Relaxed structures from a DFT study of these cases:
- an O vacancy with added 2 H near the interface of amorphous Al2O3 on amorphous InGaZnO4
- an O vacancy near the interface of amorphous Al2O3 on amorphous InGaZnO4

They can include metastable forms and reference structures, such as a clean host or a free molecule. Learned potentials proposed many of the starting structures, and made any amorphous part.

A periodic cell (Al52Ga20H2In20O157Zn20, charge +2), relaxed in r2SCAN:
271
Lattice="11 0 0 0 11 0 0 0 25.6374" pbc="T T T"
H 9.255 6.654 0.144
Ga 8.33 3.783 0.239
O 0.201 9.821 0.162
O 7.563 9.529 0.298
O 5.669 7.142 0.448
In 2.587 3.922 0.502
Zn 6.832 0.275 0.636
Zn 3.607 0.512 0.715
O 9.021 5.43 0.948
O 1.401 7.728 0.968
Ga 5.674 5.283 1.097
In 3.619 7.545 1.1
O 5.833 3.261 1.164
In 9.384 9.117 1.183
O 3.817 5.42 1.295
In 0.146 6.098 1.356
O 3.046 2.183 1.619
Zn 0.004 2.79 1.614
O 9.089 2.766 1.57
O 3.322 9.728 1.559
O 0.367 0.848 1.681
Zn 1.447 9.714 1.817
O 5.546 0.351 2.123
O 0.969 4.337 2.221
Ga 5.821 2.104 2.558
O 9.721 7.486 2.558
O 8.844 10.529 2.648
O 6.43 5.602 2.828
Zn 8.462 5.804 2.889
O 4.426 7.718 3.074
Ga 10.436 0.278 3.173
Ga 2.917 2.004 3.435
In 4.383 9.902 3.429
Zn 8.85 2.852 3.501
O 1.142 6.659 3.536
O 0.462 9.678 3.501
O 7.189 1.942 3.77
O 4.647 2.686 3.884
Zn 5.059 4.718 4.027
Ga 1.39 4.802 3.997
Ga 10.828 7.912 3.989
O 2.945 0.303 4.065
O 9.296 4.576 4.178
Zn 2.975 7.091 4.258
In 6.141 7.401 4.336
O 10.116 1.546 4.413
O 1.733 2.945 4.423
O 6.185 9.48 4.362
In 7.642 10.949 4.445
O 3.241 5.176 4.556
Zn 1.701 10.127 5.019
O 8.01 6.963 5.056
O 3.072 8.787 5.126
Ga 5.735 2.383 5.529
O 6.242 4.177 5.501
Zn 0.129 2.747 5.662
O 0.823 4.829 5.844
O 10.787 8.038 5.769
O 8.996 10.151 5.814
In 8.31 5.015 5.94
O 6.702 0.948 6.09
O 5.132 6.78 6.096
In 2.779 3.963 6.346
O 4.137 2.256 6.551
In 8.796 8.226 6.709
Zn 0.349 6.437 6.765
O 1.026 10.66 6.757
In 3.981 8.245 6.961
Zn 2.774 0.844 7.107
O 9.735 2.514 7.116
In 9.978 0.389 7.164
O 1.488 2.467 7.186
Zn 5.669 5.351 7.385
O 9.47 6.237 7.388
O 4.228 10.337 7.361
O 1.873 7.532 7.59
O 7.456 4.436 7.77
O 7.035 8.775 7.793
Ga 0.944 9.131 7.832
In 6.391 10.812 7.8
O 3.993 4.467 7.97
O 10.207 8.914 8.441
O 8.369 0.357 8.529
In 8.039 2.559 8.535
Ga 4.36 2.687 8.526
O 6.028 1.89 8.65
In 0.237 3.055 8.785
Zn 8.541 5.53 9.02
O 3.308 1.132 9.093
O 4.24 8.26 9.082
O 10.88 0.98 9.281
O 5.947 6.05 9.285
O 1.979 9.679 9.334
Ga 3.884 10.151 9.272
O 9.452 3.842 9.64
Zn 2.279 7.521 9.583
In 6.34 8.107 9.657
O 5.658 10.399 9.93
Zn 1.597 0.478 9.973
O 1.659 3.905 10.002
Ga 10.007 7.953 10.063
O 8.335 7.096 10.199
O 4.501 3.385 10.37
Ga 4.708 5.248 10.361
O 0.483 6.931 10.369
In 9.317 0.231 10.508
Zn 5.975 1.407 10.574
O 7.9 1.787 10.688
O 3.196 6.344 10.785
Ga 2.837 2.988 11.172
O 9.758 9.364 11.275
O 2.076 1.378 11.572
In 1.203 5.337 11.611
In 9.14 3.089 11.701
O 3.421 9.329 11.775
O 5.417 5.891 12.033
Zn 7.499 6.38 11.968
Ga 4.231 7.478 11.97
O 5.932 8.42 11.971
O 5.149 1.221 12.272
O 10.97 3.664 12.287
Zn 5.073 10.303 12.268
O 10.06 1.02 12.444
O 8.102 4.673 12.469
O 2.796 4.164 12.562
Ga 0.863 1.246 12.917
Ga 9.809 8.923 13.079
O 8.312 7.77 13.247
Ga 2.298 9.119 13.256
Zn 4.331 4.842 13.422
O 0.55 8.276 13.391
O 3.236 7.361 13.489
O 0.581 5.612 13.644
Ga 5.939 2.014 13.684
O 7.805 2.202 13.752
Ga 6.692 8.449 13.791
O 1.492 10.751 13.805
O 5.863 3.818 14.027
O 6.27 10.206 14.046
Al 0.04 3.998 14.087
Al 7.716 4.09 14.086
O 0.744 2.358 14.341
O 9.506 9.998 14.539
Al 0.644 7 14.633
In 9.314 1.113 14.769
O 9.4 3.829 14.859
O 7.433 5.596 15.07
O 3.074 9.252 15.076
O 5.71 7.619 15.225
O 4.097 5.698 15.316
Al 3.617 7.523 15.298
O 5.329 1.455 15.378
Al 1.883 10.46 15.546
O 10.195 7.277 15.586
O 1.957 6.784 15.749
Al 6.193 10.936 15.654
O 3.032 3.377 15.762
Al 5.788 5.715 15.83
O 0.656 4.246 16
Al 2.434 5.038 16.038
Al 8.645 6.513 16.026
Al 9.8 9.019 16.021
Al 1.359 2.497 16.056
O 7.837 0.322 16.214
O 2.202 0.982 16.279
O 8.162 8.27 16.329
O 0.44 9.7 16.339
Al 4.574 2.773 16.373
O 10.485 1.88 16.522
Al 9.778 3.588 16.674
O 5.702 4.124 16.78
O 5.524 9.769 16.787
Al 6.491 8.228 16.92
O 8.046 2.849 17.235
O 8.927 5.183 17.202
O 3.939 7.682 17.264
O 6.622 6.403 17.381
Al 7.25 4.37 17.606
O 2.708 10.189 17.733
Al 7.889 1.185 17.756
O 2.492 5.199 17.815
Al 4.16 9.331 17.805
O 4.254 1.95 17.892
O 1.515 2.581 18.042
Al 0.964 9.606 18.047
Al 2.608 1.059 18.114
Al 2.691 6.878 18.268
O 10.314 3.539 18.499
O 1.349 7.967 18.541
O 10.164 9.113 18.537
O 6.462 0.578 18.627
Al 10.858 1.801 18.63
Al 1.158 4.301 18.65
O 6.722 8.517 18.709
O 0.829 0.209 18.841
O 9.286 0.849 18.778
O 0.136 5.757 18.943
Al 7.204 6.81 19.133
Al 9.456 5.065 19.205
O 7.453 4.763 19.329
O 8.938 6.85 19.33
Al 10.682 7.463 19.261
Al 5.079 1.555 19.428
O 4.54 9.383 19.606
Al 9.469 10.319 19.636
Al 6.367 10.02 19.731
O 3.311 0.929 19.876
O 3.448 6.74 19.878
O 1.925 4.217 20.337
O 5.945 6.421 20.348
O 5.922 2.858 20.424
O 0.435 1.923 20.467
O 7.968 10.172 20.476
Al 4.827 7.796 20.639
Al 0.953 0.201 20.718
Al 6.152 4.659 20.745
O 5.558 0.395 20.862
O 9.752 4.716 20.945
O 2.073 9.755 20.878
Al 3.745 10.521 20.899
Al 2.941 5.503 21.027
O 0.063 7.514 21.003
O 10.422 10.371 21.082
Al 1.297 3.01 21.481
O 6.146 8.806 21.482
Al 6.585 1.715 21.747
O 4.376 4.673 21.725
Al 1.635 8.151 21.739
Al 0.025 5.8 21.796
O 3.624 8.132 21.972
O 1.794 6.289 22.113
Al 7.561 9.644 22.098
O 8.236 2.382 22.206
O 7.155 4.876 22.285
Al 8.852 4.189 22.375
O 2.677 2.421 22.519
O 0.988 0.422 22.557
O 0.455 4.01 22.643
O 3.856 10.884 22.734
Al 4.117 3.358 22.89
Al 10.575 10.238 22.863
O 7.048 0.172 22.977
O 9.028 9.113 22.97
O 5.58 2.379 23.085
O 9.755 5.976 23.079
Al 2.461 0.808 23.323
O 0.717 8.788 23.306
H 5.047 6.516 23.526
Al 4.244 8.097 23.561
Al 6.565 5.767 23.678
Al 9.191 7.497 23.668
Al 5.379 10.94 23.655
Al 8.627 1.671 23.812
O 7.455 7.237 24.03
O 9.954 0.52 24.158
O 9.308 3.542 24.166
O 5.465 9.21 24.192
Al 0.103 3.911 24.336
O 4.08 3.563 24.65
O 2.99 8.114 24.723
O 2.138 0.399 24.979
Al 5.703 2.684 25.001
Al 1.281 8.548 24.975
O 5.153 0.869 25.143
O 6.669 4.645 25.052
O 7.474 1.986 25.153
Al 6.606 8.295 25.197
O 0.595 2.518 25.302
O 0.973 5.114 25.273
O 9.727 7.512 25.386
Al 0.407 0.694 25.451

A periodic cell (Al52Ga20H2In20O157Zn20, charge +2), relaxed in r2SCAN:
271
Lattice="11 0 0 0 11 0 0 0 25.6374" pbc="T T T"
Ga 8.269 3.622 0.167
O 0.298 9.902 0.198
O 7.599 9.478 0.286
H 8.577 6.088 0.401
In 2.552 3.913 0.483
O 5.654 7.102 0.477
Zn 6.84 0.205 0.693
Zn 3.607 0.517 0.708
O 8.892 5.375 0.977
O 5.854 3.213 1.149
Ga 5.654 5.235 1.11
In 3.586 7.512 1.113
O 1.425 7.745 1.104
In 9.468 9.119 1.107
O 3.804 5.375 1.306
In 0.076 6.151 1.264
O 3.376 9.738 1.546
O 3.066 2.199 1.618
O 9.068 2.803 1.583
Zn 10.981 2.833 1.617
O 0.373 0.922 1.697
Zn 1.503 9.707 1.815
O 5.575 0.332 2.158
O 0.884 4.416 2.206
O 9.699 7.466 2.522
Ga 5.808 2.095 2.569
O 8.851 10.52 2.591
O 6.409 5.569 2.841
Ga 10.43 0.289 3.144
Zn 8.416 5.893 3.088
O 4.396 7.701 3.085
Ga 2.892 2.008 3.426
In 4.371 9.894 3.436
Zn 8.836 2.85 3.511
O 0.457 9.69 3.483
O 1.132 6.676 3.61
O 7.182 1.942 3.773
O 4.631 2.677 3.889
Zn 5.035 4.707 4.04
Ga 1.349 4.822 3.987
Ga 10.82 7.931 3.961
O 2.93 0.307 4.059
O 9.304 4.553 4.217
Zn 2.949 7.093 4.279
O 10.079 1.51 4.432
O 1.682 2.957 4.374
In 6.088 7.388 4.351
O 6.178 9.461 4.359
In 7.63 10.939 4.407
O 3.22 5.166 4.564
O 7.982 6.907 5.002
Zn 1.684 10.134 5.013
O 3.067 8.803 5.13
Ga 5.714 2.37 5.534
O 6.226 4.164 5.519
Zn 0.104 2.761 5.641
O 10.731 8.036 5.745
O 8.954 10.138 5.8
O 0.805 4.822 5.855
In 8.298 4.965 5.977
O 6.671 0.921 6.065
O 5.108 6.777 6.117
In 2.758 3.967 6.346
O 4.114 2.256 6.552
Zn 0.324 6.448 6.737
In 8.774 8.217 6.698
O 0.996 10.657 6.749
In 3.952 8.248 6.968
In 9.949 0.408 7.109
Zn 2.755 0.841 7.106
O 9.706 2.536 7.101
O 1.466 2.458 7.165
Zn 5.647 5.345 7.396
O 9.437 6.232 7.379
O 4.208 10.337 7.366
O 1.843 7.544 7.583
O 7.429 4.426 7.802
O 7.015 8.76 7.779
Ga 0.918 9.144 7.847
In 6.38 10.801 7.784
O 3.972 4.462 7.976
O 10.184 8.899 8.443
O 8.364 0.354 8.506
In 8.028 2.55 8.55
Ga 4.349 2.683 8.524
O 6.016 1.878 8.642
In 0.227 3.057 8.772
Zn 8.53 5.526 9.031
O 3.295 1.133 9.093
O 4.218 8.258 9.086
O 10.869 0.985 9.261
O 5.929 6.055 9.287
O 1.961 9.684 9.34
Ga 3.87 10.15 9.278
O 9.449 3.839 9.644
Zn 2.264 7.513 9.579
In 6.326 8.107 9.654
O 5.656 10.387 9.918
Zn 1.581 0.489 9.966
O 1.651 3.898 9.998
Ga 9.996 7.945 10.066
O 8.322 7.093 10.202
O 4.498 3.38 10.369
Ga 4.698 5.244 10.363
O 0.472 6.921 10.367
In 9.319 0.219 10.486
Zn 5.971 1.388 10.565
O 7.898 1.772 10.683
O 3.187 6.342 10.786
Ga 2.833 2.987 11.168
O 9.754 9.36 11.275
O 2.078 1.375 11.569
In 1.197 5.329 11.61
In 9.139 3.073 11.706
O 3.425 9.328 11.769
O 5.414 5.886 12.033
Zn 7.497 6.376 11.971
Ga 4.231 7.474 11.967
O 5.932 8.416 11.975
O 5.157 1.214 12.268
O 10.972 3.651 12.291
Zn 5.073 10.297 12.278
O 10.062 1.011 12.427
O 8.11 4.669 12.468
O 2.796 4.161 12.56
Ga 0.86 1.248 12.908
Ga 9.813 8.928 13.082
O 8.319 7.771 13.249
Ga 2.301 9.117 13.249
Zn 4.333 4.836 13.424
O 0.554 8.275 13.387
O 3.239 7.362 13.488
O 0.574 5.61 13.641
Ga 5.951 2.01 13.676
O 7.818 2.2 13.745
Ga 6.699 8.449 13.792
O 1.497 10.751 13.794
O 5.871 3.813 14.023
O 6.279 10.207 14.047
Al 0.043 3.994 14.09
Al 7.722 4.091 14.086
O 0.737 2.346 14.345
O 9.521 9.999 14.549
Al 0.652 6.998 14.629
In 9.325 1.113 14.774
O 9.403 3.825 14.865
O 7.441 5.6 15.069
O 3.086 9.257 15.068
O 5.719 7.625 15.228
O 4.109 5.702 15.315
Al 3.625 7.528 15.297
O 5.339 1.456 15.371
Al 1.893 10.465 15.53
O 10.209 7.277 15.591
O 1.967 6.784 15.741
Al 6.201 10.938 15.654
O 3.043 3.379 15.755
Al 5.798 5.726 15.833
O 0.667 4.245 15.996
Al 2.444 5.041 16.038
Al 8.657 6.515 16.024
Al 9.819 9.018 16.034
Al 1.371 2.496 16.055
O 7.843 0.328 16.216
O 2.215 0.979 16.276
O 8.176 8.271 16.329
O 0.465 9.699 16.334
Al 4.589 2.779 16.362
O 10.495 1.879 16.53
Al 9.785 3.588 16.68
O 5.715 4.131 16.776
O 5.539 9.774 16.794
Al 6.508 8.236 16.924
O 8.053 2.85 17.247
O 8.935 5.183 17.201
O 3.954 7.686 17.268
O 6.631 6.412 17.385
Al 7.259 4.375 17.61
O 2.737 10.192 17.746
Al 7.901 1.185 17.759
O 2.506 5.202 17.815
Al 4.186 9.331 17.824
O 4.272 1.953 17.88
O 1.533 2.58 18.036
Al 0.992 9.604 18.04
Al 2.628 1.058 18.107
Al 2.715 6.877 18.278
O 10.327 3.538 18.497
O 1.367 7.963 18.529
O 10.181 9.111 18.517
O 6.476 0.58 18.64
Al 10.873 1.798 18.622
Al 1.174 4.298 18.651
O 6.745 8.529 18.712
O 0.847 0.206 18.835
O 9.3 0.843 18.777
O 0.149 5.75 18.948
Al 7.222 6.819 19.134
Al 9.467 5.062 19.213
O 7.46 4.776 19.331
O 8.957 6.852 19.328
Al 10.703 7.461 19.251
Al 5.091 1.561 19.417
O 4.573 9.388 19.632
Al 9.495 10.312 19.629
Al 6.395 10.025 19.748
O 3.352 0.927 19.87
O 3.471 6.748 19.89
O 1.943 4.216 20.334
O 5.915 2.888 20.405
O 5.972 6.444 20.363
O 0.453 1.921 20.451
O 8 10.163 20.483
Al 0.971 0.2 20.713
Al 4.845 7.802 20.679
Al 6.169 4.687 20.754
O 5.605 0.414 20.89
O 9.75 4.696 20.948
O 2.1 9.756 20.869
Al 3.76 10.523 20.905
Al 2.953 5.504 21.029
O 0.094 7.516 20.985
O 10.446 10.363 21.077
Al 1.308 3.005 21.475
O 6.173 8.815 21.51
Al 6.563 1.773 21.71
O 4.396 4.689 21.734
Al 0.035 5.8 21.777
Al 1.65 8.155 21.75
O 3.642 8.12 22.008
O 1.804 6.281 22.112
Al 7.623 9.596 22.096
O 8.227 2.329 22.22
O 7.188 4.868 22.289
Al 8.879 4.144 22.397
O 1.014 0.438 22.544
O 2.708 2.425 22.481
O 0.453 3.989 22.633
O 3.883 10.876 22.735
Al 4.129 3.368 22.89
Al 10.627 10.218 22.857
O 9.063 9.063 22.975
O 7.119 0.109 23.059
O 5.591 2.375 23.084
O 9.806 5.99 23.066
Al 2.489 0.826 23.307
O 0.766 8.816 23.277
H 5.152 6.533 23.536
Al 4.168 8.037 23.632
Al 8.472 1.37 23.731
Al 6.654 5.752 23.709
Al 5.395 10.863 23.668
Al 9.333 7.489 23.755
O 9.953 0.464 24.139
O 9.287 3.654 24.179
O 7.612 7.151 24.239
O 5.435 9.138 24.226
Al 0.07 3.943 24.321
O 4.068 3.525 24.653
O 2.87 7.985 24.744
O 2.177 0.532 24.974
Al 5.679 2.634 24.996
Al 1.06 8.373 25.01
O 5.181 0.815 25.143
O 7.481 1.918 25.131
O 6.658 4.6 25.055
O 0.973 5.138 25.248
Al 6.601 8.248 25.233
O 0.557 2.559 25.307
O 10.245 7.645 25.277
Al 0.445 0.733 25.459

A periodic cell (Al52Ga20H2In20O157Zn20, charge +4), relaxed in r2SCAN:
271
Lattice="11 0 0 0 11 0 0 0 25.6374" pbc="T T T"
O 0.206 9.89 0.216
O 7.656 9.328 0.252
Ga 8.892 3.077 0.567
In 2.608 3.976 0.588
O 5.765 7.25 0.616
Zn 3.583 0.584 0.738
Ga 5.713 5.137 1.048
In 10.919 5.979 1.018
O 1.293 7.572 0.975
O 9.065 4.855 1.114
In 3.374 7.577 1.129
O 3.887 5.5 1.162
In 9.497 8.918 1.154
O 5.91 3.198 1.266
Zn 6.948 10.646 1.416
H 5.831 7.524 1.549
O 3.236 9.775 1.606
O 3.007 2.212 1.708
O 0.452 0.813 1.771
Zn 1.396 9.983 1.884
O 1.031 4.508 2.097
O 5.396 0.262 2.248
O 9.333 2.225 2.159
Zn 0.258 2.75 2.199
O 9.662 7.27 2.492
O 8.629 10.408 2.529
Ga 5.715 2.024 2.611
O 6.427 5.595 2.786
Zn 8.453 5.564 2.889
Ga 10.136 0.395 3.046
O 4.442 7.7 3.016
O 0.209 9.658 3.412
Ga 2.825 1.987 3.529
O 1.232 6.721 3.642
In 4.215 9.866 3.551
O 7.074 1.811 3.824
O 4.564 2.64 3.937
Zn 8.713 2.754 3.927
Ga 1.387 4.881 3.943
Ga 10.788 7.836 3.91
Zn 5.093 4.671 4.019
O 1.318 2.908 4.062
O 2.782 0.308 4.194
O 9.329 4.489 4.298
Zn 3.052 7.037 4.323
O 6.106 9.434 4.337
In 6.132 7.366 4.398
O 3.247 5.053 4.518
In 7.551 10.869 4.59
O 9.963 1.277 4.66
Zn 1.447 10.013 4.979
O 2.999 8.799 5.096
O 7.958 6.914 5.16
O 6.286 4.139 5.469
Ga 5.694 2.376 5.578
Zn 0.096 2.849 5.654
O 10.722 8.023 5.698
O 0.889 4.861 5.821
O 8.881 10.055 5.888
In 8.337 5.002 6.039
O 4.985 6.757 6.075
O 6.658 0.953 6.168
In 2.791 4.091 6.459
O 4.097 2.332 6.574
Zn 0.369 6.491 6.73
O 0.96 10.666 6.748
In 8.798 8.179 6.791
In 9.93 0.481 6.976
Zn 2.75 0.854 7.046
In 3.919 8.296 6.97
O 1.479 2.515 7.104
O 9.703 2.634 7.08
Zn 5.67 5.425 7.43
O 9.521 6.207 7.435
O 4.213 10.364 7.352
O 1.842 7.603 7.589
O 7.411 4.468 7.825
O 7.008 8.761 7.832
Ga 0.897 9.198 7.902
In 6.405 10.807 7.871
O 4.023 4.511 8.052
O 8.407 0.407 8.469
O 10.177 8.895 8.488
In 8.031 2.579 8.558
Ga 4.356 2.691 8.555
O 6.023 1.904 8.676
In 0.233 3.09 8.759
O 3.287 1.155 9.049
Zn 8.55 5.538 9.07
O 4.217 8.291 9.079
O 10.881 1.038 9.247
O 5.944 6.093 9.309
Ga 3.864 10.183 9.275
O 1.961 9.723 9.366
O 9.453 3.85 9.648
Zn 2.284 7.556 9.594
In 6.323 8.13 9.698
Zn 1.586 0.547 9.939
O 1.671 3.943 9.962
O 5.641 10.419 9.95
Ga 10.002 7.962 10.118
O 8.337 7.099 10.236
O 4.506 3.391 10.398
Ga 4.702 5.256 10.351
O 0.5 6.969 10.389
In 9.345 0.232 10.454
Zn 5.981 1.449 10.601
O 7.916 1.775 10.685
O 3.203 6.355 10.779
Ga 2.823 3.034 11.167
O 9.729 9.387 11.31
O 2.101 1.412 11.541
In 1.206 5.373 11.597
In 9.165 3.082 11.695
O 3.462 9.317 11.742
O 5.423 5.892 12.037
Zn 7.514 6.377 11.977
Ga 4.251 7.474 11.966
O 5.967 8.417 11.976
O 5.146 1.226 12.283
O 0.015 3.656 12.255
Zn 5.099 10.309 12.251
O 10.067 1.036 12.434
O 8.119 4.666 12.465
O 2.774 4.192 12.574
Ga 0.872 1.284 12.862
Ga 9.825 8.963 13.122
Ga 2.32 9.125 13.2
O 8.358 7.751 13.31
Zn 4.335 4.841 13.405
O 0.574 8.315 13.376
O 3.235 7.368 13.474
O 0.539 5.655 13.622
Ga 5.943 2.026 13.677
O 1.551 10.782 13.71
O 7.806 2.203 13.754
Ga 6.733 8.464 13.782
O 5.871 3.832 14.036
Al 0.088 4.007 14.042
O 6.307 10.215 14.036
Al 7.738 4.072 14.074
O 0.778 2.356 14.322
Al 0.68 7.04 14.614
O 9.535 10.027 14.597
In 9.341 1.133 14.746
O 9.446 3.807 14.814
O 3.129 9.283 15.044
O 7.476 5.56 15.105
O 5.74 7.616 15.213
O 4.108 5.719 15.312
Al 3.632 7.544 15.27
O 5.349 1.463 15.375
Al 1.94 10.52 15.421
O 10.278 7.349 15.627
Al 6.229 10.953 15.633
O 1.985 6.803 15.741
O 3.071 3.405 15.757
Al 5.799 5.729 15.792
O 0.696 4.26 15.946
Al 8.723 6.564 15.928
Al 1.424 2.511 16.017
Al 2.45 5.06 16.033
Al 9.852 9.081 16.128
O 7.851 0.367 16.224
O 2.28 0.993 16.245
Al 4.623 2.807 16.34
O 8.184 8.274 16.294
O 0.549 9.756 16.251
O 10.564 1.9 16.531
Al 9.882 3.631 16.602
O 5.743 4.148 16.756
O 5.584 9.79 16.789
Al 6.526 8.23 16.878
O 9.055 5.253 17.139
O 8.129 2.914 17.182
O 3.977 7.698 17.271
O 6.65 6.399 17.381
Al 7.334 4.456 17.462
Al 7.901 1.263 17.735
O 2.461 5.224 17.832
Al 4.228 9.341 17.8
O 2.812 10.247 17.789
O 4.312 2.009 17.882
Al 1.08 9.665 17.924
O 1.595 2.59 18.02
Al 2.69 1.101 18.063
Al 2.728 6.9 18.259
O 10.117 9.184 18.287
O 10.441 3.622 18.424
O 1.36 8.003 18.416
Al 10.905 1.813 18.517
O 6.492 0.657 18.691
O 9.303 0.919 18.742
Al 1.226 4.27 18.727
O 6.751 8.532 18.684
O 0.837 0.191 18.786
Al 9.516 5.076 19.091
Al 7.244 6.852 19.081
Al 10.691 7.58 19.071
O 7.607 4.754 19.211
O 0.245 5.821 19.229
O 8.998 6.873 19.246
Al 5.098 1.636 19.424
Al 9.5 10.364 19.54
O 4.592 9.393 19.624
Al 6.401 10.028 19.704
O 3.352 0.992 19.866
O 3.481 6.733 19.9
O 0.467 1.929 20.349
O 1.984 4.145 20.433
O 6.036 6.365 20.371
O 8.004 10.194 20.431
O 5.905 2.975 20.476
Al 0.984 0.222 20.637
Al 6.578 4.668 20.66
Al 4.873 7.759 20.717
O 9.789 4.655 20.819
O 10.994 7.869 20.786
Al 3.796 10.569 20.82
O 5.54 0.453 20.946
O 2.165 9.787 20.882
Al 2.785 5.583 21.044
O 10.441 10.428 20.998
Al 10.804 6.125 21.319
O 6.176 8.824 21.448
Al 1.229 2.922 21.514
Al 6.556 1.796 21.744
Al 1.534 8.23 21.679
O 1.531 6.375 21.923
Al 7.6 9.623 22.036
O 3.667 7.993 22.088
O 8.292 2.17 22.224
Al 9.163 3.819 22.225
O 7.408 4.669 22.213
O 4.061 4.898 22.228
O 1.02 0.457 22.471
O 2.688 2.422 22.531
O 0.001 3.393 22.676
H 4.327 5.61 22.829
O 9.857 6.229 22.774
Al 10.6 10.253 22.775
O 9.02 9.125 22.926
O 3.825 10.718 22.97
O 7.107 0.099 23.08
O 5.572 2.307 23.141
Al 4.086 3.291 23.103
O 0.731 8.871 23.234
Al 2.398 0.855 23.374
Al 3.852 8.896 23.543
Al 9.324 7.553 23.66
Al 5.478 0.009 23.838
Al 8.427 1.218 23.76
Al 7.622 5.22 23.899
O 9.941 0.387 24.092
O 9.075 4.168 24.104
O 7.634 7.013 24.148
O 5.472 9.2 24.21
Al 10.853 3.868 24.332
O 4.038 3.361 24.819
O 2.808 8.368 24.791
O 1.969 0.827 25.038
O 6.367 4.613 24.958
Al 6.663 8.188 25.043
Al 0.968 8.421 25.006
Al 5.822 2.701 25.131
O 1.029 4.885 25.086
O 7.683 2.042 25.16
O 10.213 7.602 25.188
O 5.227 0.903 25.288
Al 0.224 0.743 25.518
O 10.654 2.515 25.488
